Relaxed surfaces of Fe3Co2B2 (Cmmm)

Miller indices refer to the conventional cell with roughly a = 2.9 Å, b = 15.9 Å, c = 2.8 Å. A slab's termination, or an adsorbate's site, needn't be the most stable one. Unless it was free, the lattice is the bulk crystal's, which may come from another functional.

A (111) slab (12 B, 12 Co and 18 Fe atoms, net moment 67.6 μB), relaxed in r2SCAN:
42
Lattice="4.0725 0 0 -1.0252 8.1496 0 0 0 25.1263" pbc="T T F"
B 1.042 4.438 7.044
Fe 3.125 5.1 7.227
Co 1.063 6.5 7.482
Fe -0.978 7.887 7.545
B 2.092 3.246 7.64
Co 2.09 1.112 7.81
Fe 0.068 2.612 7.847
B 3.068 4.062 9.016
Fe 1.061 4.756 9.181
Co 3.091 6.261 9.383
Fe 1.057 7.638 9.557
Co 0.041 0.858 9.703
Fe 2.068 2.366 9.857
B 0.029 3.017 9.966
B 1.047 3.859 11.116
Fe 3.084 4.499 11.174
Co 1.055 6.015 11.393
Fe 3.092 7.389 11.56
Co 2.081 0.606 11.727
Fe 0.043 2.116 11.912
B 2.077 2.746 12.002
B 3.106 3.623 13.124
Fe 1.068 4.253 13.215
Co 3.103 5.763 13.4
Fe 1.065 7.13 13.566
Co 0.056 0.354 13.733
Fe 2.099 1.87 13.952
B 0.063 2.51 14.01
B 1.082 3.352 15.161
Fe 3.116 4.003 15.269
Co 1.07 5.511 15.424
Fe 3.101 6.88 15.569
Co 2.092 0.108 15.743
Fe 0.05 1.613 15.945
B 2.116 2.307 16.11
Fe 1.043 3.757 17.28
Co 3.094 5.257 17.316
B 3.091 3.123 17.486
Fe 1.063 6.631 17.582
Co -0.977 8.018 17.644
Fe 2.059 1.269 17.899
B 0.068 1.931 18.082

A (101) slab (22 B, 22 Co and 33 Fe atoms, net moment 123.9 μB), relaxed in r2SCAN:
77
Lattice="4.0725 0 0 0 16.1716 0 0 0 24.321" pbc="T T F"
B 2.029 3.485 7.041
B 2.029 12.687 7.041
Fe 4.046 0 7.11
Fe 4.019 2.804 7.144
Fe 4.019 13.368 7.144
Co 2.004 1.385 7.226
Co 2.004 14.786 7.226
B 0.978 4.596 7.774
B 0.978 11.575 7.774
Fe 3.004 5.195 8.062
Fe 3.03 8.086 8.117
Fe 3.004 10.976 8.062
Co 0.988 6.69 8.206
Co 0.988 9.481 8.206
B 0.005 3.616 9.044
B 0.005 12.556 9.044
Co 4.053 1.386 9.14
Fe 2.012 2.908 9.121
Fe 2.012 13.264 9.121
Co 4.053 14.785 9.14
Fe 2.013 0 9.154
B 3.049 4.54 10.118
Fe 1.011 5.191 10.084
Co 3.038 6.709 10.114
Fe 0.998 8.086 10.128
Co 3.038 9.462 10.114
Fe 1.011 10.981 10.084
B 3.049 11.632 10.118
Fe 4.062 2.922 11.129
Fe 4.062 13.249 11.129
Fe 4.054 0 11.162
Co 2.019 1.389 11.16
B 2.03 3.56 11.161
B 2.03 12.611 11.161
Co 2.019 14.783 11.16
B 0.997 4.565 12.161
Fe 3.033 5.203 12.161
Co 0.997 6.71 12.161
Fe 3.033 8.086 12.161
Co 0.997 9.461 12.161
Fe 3.033 10.969 12.161
B 0.997 11.606 12.161
Fe 2.012 0 13.159
Co 4.047 1.389 13.162
Fe 2.004 2.922 13.192
B 4.036 3.56 13.16
B 4.036 12.611 13.16
Fe 2.004 13.249 13.192
Co 4.047 14.783 13.162
B 3.017 4.54 14.203
Fe 0.982 5.191 14.237
Co 3.028 6.709 14.207
Fe 0.996 8.086 14.193
Co 3.028 9.462 14.207
Fe 0.982 10.981 14.237
B 3.017 11.632 14.203
Fe 4.053 0 15.167
Co 2.013 1.386 15.181
Fe 4.054 2.908 15.2
Fe 4.054 13.264 15.2
Co 2.013 14.785 15.181
B 1.989 3.616 15.277
B 1.989 12.556 15.277
Co 1.006 6.69 16.115
Co 1.006 9.481 16.115
Fe 3.036 8.086 16.204
Fe 3.062 5.195 16.259
Fe 3.062 10.976 16.259
B 1.016 4.596 16.547
B 1.016 11.575 16.547
Co 4.062 1.385 17.095
Co 4.062 14.786 17.095
Fe 2.02 0 17.211
Fe 2.047 2.804 17.178
Fe 2.047 13.368 17.178
B 4.037 3.485 17.281
B 4.037 12.687 17.281

A (010) slab (4 B, 4 Co and 6 Fe atoms, net moment 21.7 μB), relaxed in r2SCAN with the first 6 atoms held:
14
Lattice="2.8696 0 0 0 2.8898 0 0 0 28.7811" pbc="T T F"
Fe 1.435 1.445 12.255
Co 0 0 13.625
Fe 1.435 1.445 15.156
B 0 0 15.797
B 0 1.445 16.798
Fe 1.435 0 17.439
Fe 1.435 0 7.228
B 0 1.445 7.585
B 0 0 8.681
Fe 1.435 1.445 9.377
Co 0 0 10.869
Co 0 1.445 18.931
Fe 1.435 0 20.37
Co 0 1.445 21.609

A (131) slab (24 B, 24 Co and 36 Fe atoms, net moment 135.7 μB), relaxed in r2SCAN:
84
Lattice="4.0725 0 0 1.9936 17.2868 0 0 0 25.5691" pbc="T T F"
Fe 2.04 16.586 7.244
Co 2.084 0.584 7.743
B 1.035 3.959 7.707
Co 3.072 9.243 7.748
B 2.019 12.608 7.734
B 2.085 2.667 8.011
Fe 3.118 4.546 8.045
Fe 4.109 13.22 8.029
Fe 4.133 2.028 8.093
B 3.075 11.328 8.079
Fe 5.124 10.733 8.153
Co 2.035 14.537 8.537
Co 1.051 5.867 8.586
Fe 4.077 15.812 8.888
Fe 3.084 7.149 8.987
Co 1.041 8.489 9.374
Co 2.034 17.138 9.484
B 3.06 3.137 9.565
B 4.052 11.805 9.595
Fe 1.058 3.771 9.864
Fe 2.053 12.405 9.889
Fe 2.067 1.289 9.99
Fe 3.067 9.926 9.965
B 4.098 1.899 10.233
B 5.093 10.532 10.235
Co 3.085 5.174 10.42
Co 4.075 13.834 10.401
Fe 1.051 6.496 10.874
Fe 2.045 15.13 10.885
Co 3.082 7.77 11.345
Co 4.076 16.412 11.345
B 1.045 2.444 11.544
B 2.043 11.081 11.544
Fe 3.083 3.055 11.752
Fe 4.079 11.697 11.755
Fe 4.116 0.556 11.904
Fe 5.113 9.196 11.888
B 2.077 1.147 12.138
B 3.074 9.791 12.134
Co 1.052 4.479 12.303
Co 2.048 13.122 12.309
Fe 3.091 5.763 12.788
Fe 4.086 14.41 12.781
Co 1.057 7.052 13.26
Co 2.052 15.695 13.266
B 3.106 1.74 13.431
B 4.103 10.383 13.435
Fe 1.068 2.331 13.665
Fe 2.064 10.978 13.681
Fe 3.098 8.477 13.814
Fe 4.094 17.119 13.817
B 0.065 0.443 14.026
B 1.061 9.093 14.025
Co 3.101 3.762 14.224
Co 4.095 12.404 14.224
Fe 1.059 5.044 14.684
Fe 2.053 13.678 14.695
Co 4.092 15 15.149
Co 3.102 6.34 15.168
B 1.085 0.988 15.336
B 2.084 9.642 15.334
Fe 3.116 1.598 15.579
Fe 4.11 10.248 15.604
Fe 1.051 7.769 15.68
Fe 2.046 16.403 15.705
B 3.125 8.369 15.974
B 4.117 17.037 16.004
Co 1.07 3.036 16.085
Co 2.063 11.685 16.195
Fe 4.092 13.025 16.582
Fe 3.1 4.362 16.681
Co 1.069 5.636 17.032
Co 2.053 14.307 16.983
Fe 2.053 9.44 17.416
Fe 1.05 0.859 17.476
Fe 3.068 6.954 17.54
B 4.101 8.846 17.49
Fe 4.059 15.628 17.524
B 3.099 0.22 17.558
Co 3.099 2.303 17.826
B 1.085 7.566 17.835
Co 4.105 10.931 17.821
B 2.069 16.215 17.862
Fe 1.065 3.588 18.325

A (061) slab (12 B, 12 Co and 18 Fe atoms, net moment 68.2 μB), relaxed in r2SCAN:
42
Lattice="2.8898 0 0 1.4449 11.8107 0 0 0 24.6931" pbc="T T F"
B 2.89 2.45 7.067
B 1.445 3.131 7.364
Fe 2.89 4.653 7.382
Co 1.445 6.614 7.513
Fe 2.89 8.61 7.457
Fe 1.445 0.981 7.584
Co 1.445 10.607 7.558
B 2.89 0.364 8.983
Fe 2.89 2.538 9.234
Co 1.445 4.557 9.381
Fe 2.89 6.573 9.424
Co 1.445 8.574 9.41
Fe 2.89 10.664 9.529
B 1.445 1.039 9.747
B 1.445 10.048 11.008
Fe 2.89 0.417 11.183
Co 1.445 2.506 11.336
Fe 2.89 4.489 11.38
Co 1.445 6.461 11.403
Fe 2.89 8.558 11.516
B 2.89 10.737 11.718
B 1.445 7.962 12.975
Fe 1.445 10.141 13.177
Co 1.445 0.427 13.29
Fe 2.89 2.399 13.314
Co 1.445 4.382 13.357
Fe 2.89 6.471 13.51
B 2.89 8.65 13.685
B 1.445 5.848 14.946
Fe 1.445 8.035 15.164
Fe 2.89 0.315 15.27
Co 1.445 2.331 15.312
Co 2.89 10.125 15.283
Fe 2.89 4.35 15.459
B 2.89 6.524 15.71
Fe 1.445 5.907 17.109
Co 2.89 8.091 17.135
Co 1.445 0.274 17.18
Fe 1.445 10.088 17.236
Fe 2.89 2.235 17.311
B 1.445 3.757 17.33
B 2.89 4.438 17.626
